Relaxed point defects in YPb6Te7 (R-3)

Each is one defect in a periodic cell, named by the atoms that it adds and removes. Nearby atoms may have rearranged, and its site needn't be the most stable one. Unless it was free, the lattice is the bulk crystal's, which may come from another functional.

One interstitial H atom (HPb6Te7Y), relaxed in r2SCAN+rVV10 with the lattice free:
15
Lattice="6.0875 3.3844 3.6257 0.1888 -6.9846 -7.3559 -6.18 3.6726 -7.3713" pbc="T T T"
Pb -4.298 -1.582 -11.063
Te -4.95 1.051 -9.265
Te -1.616 -1.944 -9.214
Pb 0.897 -2.58 -7.307
Pb -2.492 0.486 -7.3
Te -3.839 2.944 -5.704
Te 3.601 -2.838 -5.621
Te 0.113 -0.021 -5.482
H -1.553 5.268 -4.832
Y -0.307 6.763 -3.953
Pb -0.806 2.532 -3.693
Pb 2.754 -0.521 -3.615
Te 5.4 -1.419 -1.975
Te 1.562 1.851 -1.774
Pb 4.389 1.355 0.517
